Relaxed surfaces of ZrPt3 (Pm-3m)

Miller indices refer to the conventional cell with roughly a = 4.0 Å. A slab's termination, or an adsorbate's site, needn't be the most stable one. Unless it was free, the lattice is the bulk crystal's, which may come from another functional.

A (111) slab (12 Pt and 4 Zr atoms), relaxed in r2SCAN:
16
Lattice="5.6878 0 0 2.8439 4.9258 0 0 0 21.9662" pbc="T T F"
Pt 1.447 0.835 7.516
Pt 4.241 0.835 7.516
Pt 2.844 3.255 7.516
Zr 5.688 3.284 7.569
Zr 2.844 1.642 9.698
Pt 5.688 1.643 9.833
Pt 4.267 4.104 9.833
Pt 7.109 4.104 9.833
Pt 4.267 2.463 12.133
Pt 7.109 2.463 12.133
Pt 5.688 4.925 12.133
Zr 0 0 12.269
Pt 1.397 0.807 14.45
Pt 4.291 0.807 14.45
Pt 2.844 3.313 14.45
Zr 5.688 3.284 14.398

A (111) slab with H added as an adsorbate (1 H, 36 Pt and 12 Zr atoms), relaxed in r2SCAN with the first 24 atoms held:
49
Lattice="8.5318 4.9258 0 0 9.8516 0 0 0 21.9662" pbc="T T F"
Pt 1.447 0.835 6.266
Zr 0 3.284 6.319
Pt 2.844 3.255 6.266
Zr 5.688 3.284 6.319
Pt 1.397 5.761 6.266
Pt 4.291 5.761 6.266
Pt 7.085 5.761 6.266
Pt 0 8.181 6.266
Zr 2.844 8.21 6.319
Pt 5.688 8.181 6.266
Pt 4.241 10.687 6.266
Pt 7.135 10.687 6.266
Zr 2.844 1.642 8.448
Zr 0 6.568 8.448
Zr 5.688 6.568 8.448
Pt 0 1.643 8.583
Pt 1.421 4.104 8.583
Pt 4.267 4.104 8.583
Pt 7.109 4.104 8.583
Pt 2.844 6.569 8.583
Pt 1.423 9.03 8.583
Pt 4.265 9.03 8.583
Pt 7.111 9.03 8.583
Pt 5.688 11.495 8.583
Pt 1.416 2.455 10.885
Pt 0 4.921 10.879
Pt 5.706 4.92 10.893
Pt 1.426 7.379 10.878
Pt 4.269 7.384 10.883
Pt 7.116 7.381 10.885
Pt 2.826 9.846 10.893
Pt 4.263 12.31 10.883
Pt 7.106 12.304 10.878
Zr 2.848 4.917 11.017
Zr 0 9.838 11.017
Zr 5.683 9.843 11.017
Zr 0 3.323 13.12
Zr 2.858 8.187 13.134
Zr 5.674 13.113 13.134
Pt 2.846 3.308 13.208
Pt 1.451 5.719 13.209
Pt 4.244 5.726 13.206
Pt 7.099 5.718 13.229
Pt 0 8.192 13.182
Pt 5.686 8.234 13.208
Pt 1.432 10.643 13.229
Pt 7.081 10.645 13.209
Pt 4.288 10.651 13.206
H 0 1.091 14.248

A (111) slab with H added as an adsorbate (1 H, 36 Pt and 12 Zr atoms), relaxed in r2SCAN with the first 24 atoms held:
49
Lattice="8.5318 4.9258 0 0 9.8516 0 0 0 21.9662" pbc="T T F"
Pt 1.447 0.835 6.266
Zr 0 3.284 6.319
Pt 2.844 3.255 6.266
Zr 5.688 3.284 6.319
Pt 1.397 5.761 6.266
Pt 4.291 5.761 6.266
Pt 7.085 5.761 6.266
Pt 0 8.181 6.266
Zr 2.844 8.21 6.319
Pt 5.688 8.181 6.266
Pt 4.241 10.687 6.266
Pt 7.135 10.687 6.266
Zr 2.844 1.642 8.448
Zr 0 6.568 8.448
Zr 5.688 6.568 8.448
Pt 0 1.643 8.583
Pt 1.421 4.104 8.583
Pt 4.267 4.104 8.583
Pt 7.109 4.104 8.583
Pt 2.844 6.569 8.583
Pt 1.423 9.03 8.583
Pt 4.265 9.03 8.583
Pt 7.111 9.03 8.583
Pt 5.688 11.495 8.583
Pt 1.418 2.457 10.885
Pt 4.266 2.463 10.882
Pt 0 4.926 10.882
Pt 5.694 4.925 10.885
Pt 1.419 7.395 10.885
Pt 4.266 7.389 10.882
Pt 7.113 7.383 10.885
Pt 2.837 9.851 10.885
Pt 7.113 12.32 10.885
Zr 0 0 11.011
Zr 2.844 4.926 11.02
Zr 5.688 9.852 11.02
Zr 0 3.32 13.125
Zr 5.656 3.266 13.125
Zr 2.875 8.191 13.125
Pt 1.419 0.819 13.228
Pt 2.838 3.313 13.21
Pt 1.45 5.737 13.21
Pt 4.244 5.728 13.21
Pt 7.113 5.745 13.228
Pt 0 8.213 13.228
Pt 5.693 8.238 13.21
Pt 4.288 10.653 13.21
Pt 7.082 10.663 13.21
H 0 0 14.146

A (111) slab with CO added as an adsorbate (1 C, 1 O, 36 Pt and 12 Zr atoms), relaxed in r2SCAN with the first 24 atoms held:
50
Lattice="8.5318 4.9258 0 0 9.8516 0 0 0 21.9662" pbc="T T F"
Pt 1.447 0.835 6.266
Zr 0 3.284 6.319
Pt 2.844 3.255 6.266
Zr 5.688 3.284 6.319
Pt 1.397 5.761 6.266
Pt 4.291 5.761 6.266
Pt 7.085 5.761 6.266
Pt 0 8.181 6.266
Zr 2.844 8.21 6.319
Pt 5.688 8.181 6.266
Pt 4.241 10.687 6.266
Pt 7.135 10.687 6.266
Zr 2.844 1.642 8.448
Zr 0 6.568 8.448
Zr 5.688 6.568 8.448
Pt 0 1.643 8.583
Pt 1.421 4.104 8.583
Pt 4.267 4.104 8.583
Pt 7.109 4.104 8.583
Pt 2.844 6.569 8.583
Pt 1.423 9.03 8.583
Pt 4.265 9.03 8.583
Pt 7.111 9.03 8.583
Pt 5.688 11.495 8.583
Pt 1.424 2.473 10.882
Pt 4.271 2.467 10.882
Pt 0.002 4.936 10.889
Pt 5.707 4.921 10.893
Pt 1.413 7.42 10.9
Pt 4.274 7.387 10.889
Pt 7.132 7.366 10.9
Pt 2.853 9.85 10.882
Pt 7.115 12.335 10.894
Zr 0.018 0.011 10.982
Zr 2.851 4.938 11.008
Zr 5.701 9.853 11.008
Zr 5.613 3.242 13.119
Zr 0.008 3.331 13.134
Zr 2.887 8.196 13.134
Pt 1.441 0.833 13.167
Pt 2.839 3.324 13.206
Pt 1.453 5.744 13.21
Pt 4.243 5.73 13.214
Pt 5.7 8.24 13.21
Pt 4.297 10.651 13.206
Pt 7.082 10.663 13.214
Pt 7.116 5.767 13.266
Pt 0.018 8.207 13.267
C 7.79 4.5 14.693
O 7.752 4.479 15.867

A (111) slab with CO added as an adsorbate (1 C, 1 O, 36 Pt and 12 Zr atoms), relaxed in r2SCAN with the first 24 atoms held:
50
Lattice="8.5318 4.9258 0 0 9.8516 0 0 0 21.9662" pbc="T T F"
Pt 1.447 0.835 6.266
Zr 0 3.284 6.319
Pt 2.844 3.255 6.266
Zr 5.688 3.284 6.319
Pt 1.397 5.761 6.266
Pt 4.291 5.761 6.266
Pt 7.085 5.761 6.266
Pt 0 8.181 6.266
Zr 2.844 8.21 6.319
Pt 5.688 8.181 6.266
Pt 4.241 10.687 6.266
Pt 7.135 10.687 6.266
Zr 2.844 1.642 8.448
Zr 0 6.568 8.448
Zr 5.688 6.568 8.448
Pt 0 1.643 8.583
Pt 1.421 4.104 8.583
Pt 4.267 4.104 8.583
Pt 7.109 4.104 8.583
Pt 2.844 6.569 8.583
Pt 1.423 9.03 8.583
Pt 4.265 9.03 8.583
Pt 7.111 9.03 8.583
Pt 5.688 11.495 8.583
Pt 1.412 2.453 10.892
Pt 4.264 2.462 10.889
Pt 0 4.929 10.888
Pt 5.702 4.923 10.892
Pt 1.418 7.403 10.892
Pt 4.268 7.388 10.888
Pt 7.12 7.379 10.893
Pt 2.83 9.849 10.892
Pt 7.114 12.329 10.892
Zr 0 0 10.975
Zr 2.844 4.926 11.01
Zr 5.688 9.852 11.01
Zr 5.627 3.249 13.123
Zr 0 3.355 13.123
Zr 2.905 8.175 13.122
Pt 1.417 0.819 13.249
Pt 2.828 3.314 13.215
Pt 1.456 5.746 13.215
Pt 4.248 5.718 13.214
Pt 7.115 5.744 13.249
Pt 0 8.216 13.249
Pt 5.704 8.24 13.215
Pt 4.284 10.644 13.215
Pt 7.076 10.672 13.215
C 0.004 9.851 14.591
O 0.003 9.851 15.775

A (111) slab with CO added as an adsorbate (1 C, 1 O, 36 Pt and 12 Zr atoms), relaxed in r2SCAN with the first 24 atoms held:
50
Lattice="8.5318 4.9258 0 0 9.8516 0 0 0 21.9662" pbc="T T F"
Pt 1.447 0.835 6.266
Zr 0 3.284 6.319
Pt 2.844 3.255 6.266
Zr 5.688 3.284 6.319
Pt 1.397 5.761 6.266
Pt 4.291 5.761 6.266
Pt 7.085 5.761 6.266
Pt 0 8.181 6.266
Zr 2.844 8.21 6.319
Pt 5.688 8.181 6.266
Pt 4.241 10.687 6.266
Pt 7.135 10.687 6.266
Zr 2.844 1.642 8.448
Zr 0 6.568 8.448
Zr 5.688 6.568 8.448
Pt 0 1.643 8.583
Pt 1.421 4.104 8.583
Pt 4.267 4.104 8.583
Pt 7.109 4.104 8.583
Pt 2.844 6.569 8.583
Pt 1.423 9.03 8.583
Pt 4.265 9.03 8.583
Pt 7.111 9.03 8.583
Pt 5.688 11.495 8.583
Pt 1.399 2.454 10.912
Pt 0 4.93 10.87
Pt 5.714 4.912 10.893
Pt 1.43 7.384 10.882
Pt 4.278 7.379 10.887
Pt 7.133 7.38 10.912
Pt 2.818 9.838 10.894
Pt 4.254 12.305 10.887
Pt 7.102 12.31 10.882
Zr 2.847 4.914 11.001
Zr 0 9.828 10.964
Zr 5.686 9.84 11.001
Zr 2.881 8.178 13.136
Zr 5.651 13.104 13.136
Pt 2.847 3.321 13.203
Zr 0 3.431 13.199
Pt 1.463 5.741 13.209
Pt 4.244 5.724 13.205
Pt 7.079 5.717 13.232
Pt 0 8.195 13.16
Pt 5.686 8.247 13.203
Pt 1.454 10.643 13.232
Pt 4.289 10.65 13.205
Pt 7.069 10.667 13.208
C 0.001 1.291 14.501
O 0 2.154 15.352

A (111) slab with CO added as an adsorbate (1 C, 1 O, 36 Pt and 12 Zr atoms), relaxed in r2SCAN with the first 24 atoms held:
50
Lattice="8.5318 4.9258 0 0 9.8516 0 0 0 21.9662" pbc="T T F"
Pt 1.447 0.835 6.266
Zr 0 3.284 6.319
Pt 2.844 3.255 6.266
Zr 5.688 3.284 6.319
Pt 1.397 5.761 6.266
Pt 4.291 5.761 6.266
Pt 7.085 5.761 6.266
Pt 0 8.181 6.266
Zr 2.844 8.21 6.319
Pt 5.688 8.181 6.266
Pt 4.241 10.687 6.266
Pt 7.135 10.687 6.266
Zr 2.844 1.642 8.448
Zr 0 6.568 8.448
Zr 5.688 6.568 8.448
Pt 0 1.643 8.583
Pt 1.421 4.104 8.583
Pt 4.267 4.104 8.583
Pt 7.109 4.104 8.583
Pt 2.844 6.569 8.583
Pt 1.423 9.03 8.583
Pt 4.265 9.03 8.583
Pt 7.111 9.03 8.583
Pt 5.688 11.495 8.583
Pt 1.391 2.419 10.931
Pt 4.25 2.454 10.882
Pt 0.012 4.915 10.883
Pt 5.68 4.927 10.874
Pt 1.425 7.385 10.882
Pt 4.262 7.404 10.883
Pt 7.108 7.394 10.881
Pt 2.791 9.846 10.93
Pt 7.106 12.307 10.874
Zr 2.84 4.922 11.008
Zr 8.501 4.908 10.982
Zr 5.683 9.85 11.008
Zr 5.684 3.281 13.131
Zr 2.892 8.176 13.13
Zr 8.527 8.268 13.13
Pt 2.879 3.348 13.209
Pt 1.459 5.747 13.208
Pt 4.256 5.745 13.195
Pt 7.113 5.734 13.17
Pt 5.707 8.242 13.209
Pt 4.339 10.671 13.209
Pt 7.104 10.664 13.195
Pt 8.522 13.144 13.17
Pt 1.525 0.88 13.344
C 1.278 10.585 15.172
O 1.112 10.488 16.302
